Relaxed structures from a DFT study of interstitial H in amorphous In-Zn oxide (In:Zn = 1:2)

They can include metastable forms and reference structures, such as a clean host or a free molecule. Learned potentials proposed many of the starting structures, and made any amorphous part.

A periodic cell (HIn24O84Zn48, charge -1), relaxed in HSE06:
157
Lattice="12.4378 0 0 0 12.4378 0 0 0 12.4378" pbc="T T T"
In 12.279 12.352 0.134
In 11.284 8.536 0.179
O 12.123 2.03 0.321
O 1.95 0.431 0.354
O 10.134 12.208 0.471
In 1.84 2.538 0.559
O 6.633 0.741 0.65
O 4.521 10.799 0.806
O 7.454 9.805 0.937
Zn 8.547 1.282 1.026
Zn 10.186 5.562 1.181
Zn 6.33 11.43 1.344
O 8.378 4.762 1.4
Zn 5.904 3.023 1.516
O 9.915 7.448 1.481
Zn 2.907 11.737 1.548
O 3.669 3.017 1.575
Zn 6.901 6.009 1.623
O 1.526 5.856 1.694
Zn 1.841 7.933 1.729
In 3.6 5.269 1.986
O 4.08 7.458 2.041
O 12.394 8.439 1.982
Zn 11.541 2.405 2.109
Zn 4.064 9.42 2.194
O 2.23 10.005 2.27
O 12.324 11.928 2.298
O 5.587 4.813 2.396
Zn 10.358 11.923 2.4
O 7.508 2.396 2.498
O 11.059 4.32 2.478
In 8.553 8.775 2.467
O 9.992 1.398 2.749
O 1.073 2.577 2.683
Zn 0.405 10.13 2.873
O 7.119 7.393 3.034
O 3.068 0.394 3.24
In 9.092 3.603 3.151
Zn 11.232 7.477 3.201
O 9.199 10.664 3.222
O 6.12 12.028 3.21
Zn 1.081 0.611 3.321
In 0.659 4.805 3.339
In 3.273 2.551 3.651
Zn 5.313 7.693 3.735
Zn 6.534 1.437 3.855
O 2.808 4.673 3.886
Zn 4.45 11.618 4.034
O 4.712 9.563 4.06
O 9.646 7.923 4.202
Zn 6.066 4.62 4.288
O 5.262 2.79 4.433
O 12.323 6.485 4.409
Zn 7.434 11.281 4.38
O 8.043 4.87 4.503
O 12.023 9.722 4.62
Zn 9.518 0.91 4.791
Zn 8.129 6.844 4.803
O 9.964 2.779 5.014
O 5.322 6.305 5.11
In 9.948 9.809 5.122
O 0.617 0.586 5.187
O 7.644 0.631 5.243
O 0.301 3.938 5.231
O 2.674 7.689 5.207
O 7.752 9.635 5.178
Zn 11.84 2.202 5.375
Zn 3.363 5.92 5.362
Zn 0.85 8.345 5.395
O 2.919 2.197 5.744
O 10.343 11.871 5.782
In 3.652 9.391 5.926
Zn 12.4 11.295 5.86
O 4.051 11.681 5.894
Zn 2.426 0.319 6.057
Zn 8.536 3.861 6.095
O 1.705 10.2 6.222
In 11.826 5.638 6.293
Zn 4.759 3.007 6.371
In 1.711 3.537 6.8
O 6.417 4.184 6.834
O 7.769 7.105 6.788
O 3.544 4.691 6.913
Zn 6.063 6.094 6.934
O 0.058 7.554 7.006
O 10.036 4.86 7.103
In 7.531 9.324 7.135
Zn 7.41 0.939 7.18
O 9.846 9.474 7.234
O 12.119 2.277 7.299
O 5.31 9.799 7.338
O 8.455 2.569 7.557
O 5.328 1.536 7.696
O 0.758 5.117 7.765
O 7.84 11.578 7.802
O 12.236 11.464 7.918
In 10.013 11.584 7.927
In 4.703 11.947 7.871
Zn 8.917 6.139 8.075
O 3.019 8.505 8.115
O 2.546 12.325 8.102
Zn 11.334 8.525 8.166
In 10.399 2.95 8.252
Zn 1.503 7.075 8.316
In 1.788 10.296 8.32
In 0.519 0.924 8.594
O 1.936 2.59 8.742
In 6.747 3.388 8.733
Zn 3.799 5.371 8.76
O 5.453 6.586 8.81
In 4.921 8.588 9.007
O 10.322 0.946 9.067
Zn 3.778 2.199 9.149
O 10.202 7.151 9.097
O 7.268 9.06 9.164
O 0.432 9.093 9.385
O 4.792 3.854 9.534
Zn 1.01 4.179 9.591
Zn 7.216 11.012 9.579
O 7.862 4.929 9.731
Zn 9.153 8.686 9.727
O 7.233 1.745 9.842
O 11.428 3.925 9.778
O 2.229 5.958 9.759
O 10.06 10.42 9.829
O 5.352 11.591 9.863
Zn 11.946 10.761 10.097
Zn 10.988 5.896 10.37
Zn 6.732 6.391 10.363
O 2.685 10.589 10.384
O 0.471 0.096 10.47
Zn 8.96 0.971 10.451
Zn 2.455 0.049 10.875
O 3.893 1.373 10.892
O 8.277 7.638 11.142
O 5.1 8.731 11.074
O 7.967 11.818 11.101
In 5.932 0.985 11.198
Zn 1.504 9.228 11.18
Zn 4.393 10.531 11.313
Zn 4.676 4.164 11.431
Zn 11.136 3.187 11.582
O 1.253 3.931 11.588
O 12.149 6.947 11.556
In 8.193 4.054 11.779
O 10.107 4.951 11.809
H 8.819 7.174 11.79
O 9.277 2.288 11.905
In 1.58 5.982 11.863
O 0.015 10.277 12.006
In 9.289 10.534 12.032
O 6.246 3.318 12.058
Zn 6.763 8.521 12.142
O 3.65 5.439 12.303
O 6.216 6.603 12.294
Zn 4.294 7.327 12.343
O 2.383 7.945 12.251

A periodic cell (In24O84Zn48), relaxed in r2SCAN:
156
Lattice="12.4378 0 0 0 12.4378 0 0 0 12.4378" pbc="T T T"
Zn 4.267 7.62 0.03
In 12.206 12.306 0.146
O 12.17 2.068 0.228
In 11.268 8.259 0.167
O 1.874 0.294 0.399
O 10.076 12.175 0.5
In 1.951 2.41 0.55
O 6.543 0.769 0.738
O 7.488 9.846 0.917
O 4.498 10.75 0.863
Zn 8.448 1.393 1.05
Zn 10.212 5.542 1.215
Zn 6.297 11.415 1.376
Zn 5.859 2.957 1.539
O 8.449 4.728 1.48
O 3.736 3.021 1.594
O 1.586 5.809 1.613
Zn 7.016 6.004 1.64
O 9.965 7.42 1.627
Zn 2.894 11.684 1.603
Zn 1.824 7.934 1.74
Zn 11.591 2.416 2.042
In 3.659 5.293 1.998
O 12.39 8.403 1.982
O 4.111 7.511 2.055
O 5.652 4.845 2.346
Zn 4.041 9.46 2.344
O 2.185 9.966 2.328
O 12.252 11.908 2.302
O 7.483 2.405 2.545
O 11.128 4.313 2.475
In 8.545 8.781 2.504
Zn 10.287 11.968 2.455
O 1.118 2.521 2.638
O 10.013 1.463 2.69
Zn 0.336 10.11 2.873
O 7.113 7.395 3.017
In 9.125 3.577 3.186
O 9.19 10.652 3.249
O 6.077 11.99 3.243
O 3.053 0.356 3.268
Zn 1.058 0.562 3.307
In 0.687 4.791 3.304
Zn 11.23 7.476 3.257
In 3.249 2.526 3.662
Zn 5.343 7.718 3.782
Zn 6.506 1.407 3.864
O 2.815 4.672 3.876
Zn 4.435 11.639 4.138
O 4.733 9.565 4.16
Zn 6.068 4.597 4.261
O 9.64 7.892 4.277
O 5.246 2.785 4.415
O 12.39 6.49 4.388
Zn 7.376 11.215 4.412
O 8.036 4.872 4.518
O 11.983 9.697 4.624
Zn 9.537 0.898 4.817
Zn 8.136 6.821 4.851
O 9.954 2.764 5.04
O 5.295 6.279 5.071
O 0.575 0.555 5.166
O 7.674 0.575 5.18
O 0.293 3.905 5.195
O 7.725 9.587 5.222
In 9.912 9.785 5.18
Zn 11.829 2.172 5.34
O 2.667 7.68 5.261
Zn 3.334 5.904 5.368
Zn 0.848 8.354 5.379
O 2.896 2.135 5.761
O 10.324 11.854 5.803
Zn 12.359 11.274 5.872
In 3.651 9.38 6.024
O 4.005 11.656 5.991
Zn 2.343 0.264 6.085
Zn 8.461 3.851 6.111
In 11.792 5.624 6.233
O 1.658 10.201 6.236
Zn 4.722 2.962 6.36
In 1.673 3.478 6.809
O 6.371 4.208 6.8
O 7.736 7.089 6.824
O 3.509 4.643 6.893
Zn 6.012 6.112 6.889
O 0.013 7.557 6.979
Zn 7.377 0.883 7.088
O 10.008 4.861 7.09
In 7.487 9.268 7.215
O 12.094 2.255 7.27
O 9.799 9.462 7.312
O 5.331 9.732 7.418
O 5.521 1.513 7.503
O 8.425 2.527 7.532
O 0.728 5.127 7.718
O 7.801 11.533 7.81
O 12.165 11.454 7.94
In 9.956 11.616 7.95
In 4.593 12.137 7.964
Zn 8.842 6.067 8.119
Zn 11.271 8.46 8.15
In 10.369 2.971 8.207
O 2.948 8.514 8.155
O 2.436 12.321 8.167
Zn 1.463 7.072 8.26
In 1.701 10.292 8.349
In 0.42 0.923 8.666
In 6.621 3.312 8.658
Zn 3.739 5.364 8.695
O 5.33 6.628 8.725
O 1.781 2.613 8.808
O 10.321 0.997 9.112
O 10.126 7.12 9.144
In 4.824 8.632 9.114
O 7.299 8.977 9.34
O 0.321 9.07 9.404
Zn 0.884 4.274 9.535
O 4.724 3.925 9.632
O 7.835 4.927 9.59
Zn 7.113 11.002 9.555
O 2.186 5.963 9.715
O 7.118 1.768 9.844
O 11.407 3.903 9.811
Zn 9.209 8.704 9.771
O 9.927 10.579 9.887
O 5.243 11.547 9.892
Zn 3.204 2.75 10.046
Zn 6.592 6.32 10.132
Zn 11.827 10.729 10.09
Zn 8.857 1.088 10.384
Zn 10.958 5.862 10.36
O 2.655 10.463 10.456
O 0.435 12.409 10.518
Zn 2.425 12.352 10.907
O 3.786 1.292 11.108
O 7.752 11.979 11.054
In 5.878 0.992 11.247
O 5.262 8.676 11.202
Zn 1.333 9.183 11.19
O 1.88 3.787 11.415
Zn 4.386 10.47 11.39
Zn 4.879 4.413 11.502
O 12.247 6.79 11.502
Zn 10.978 3.12 11.583
O 9.273 8.646 11.737
In 8.141 4.246 11.787
O 10.12 4.954 11.833
In 1.741 5.938 11.826
O 9.162 2.337 11.901
In 9.078 10.722 11.948
O 6.95 6.446 12.022
Zn 7.194 8.383 12.037
O 12.137 10.127 12.021
O 6.268 3.326 12.09
O 3.881 5.712 12.324
O 2.326 7.991 12.261
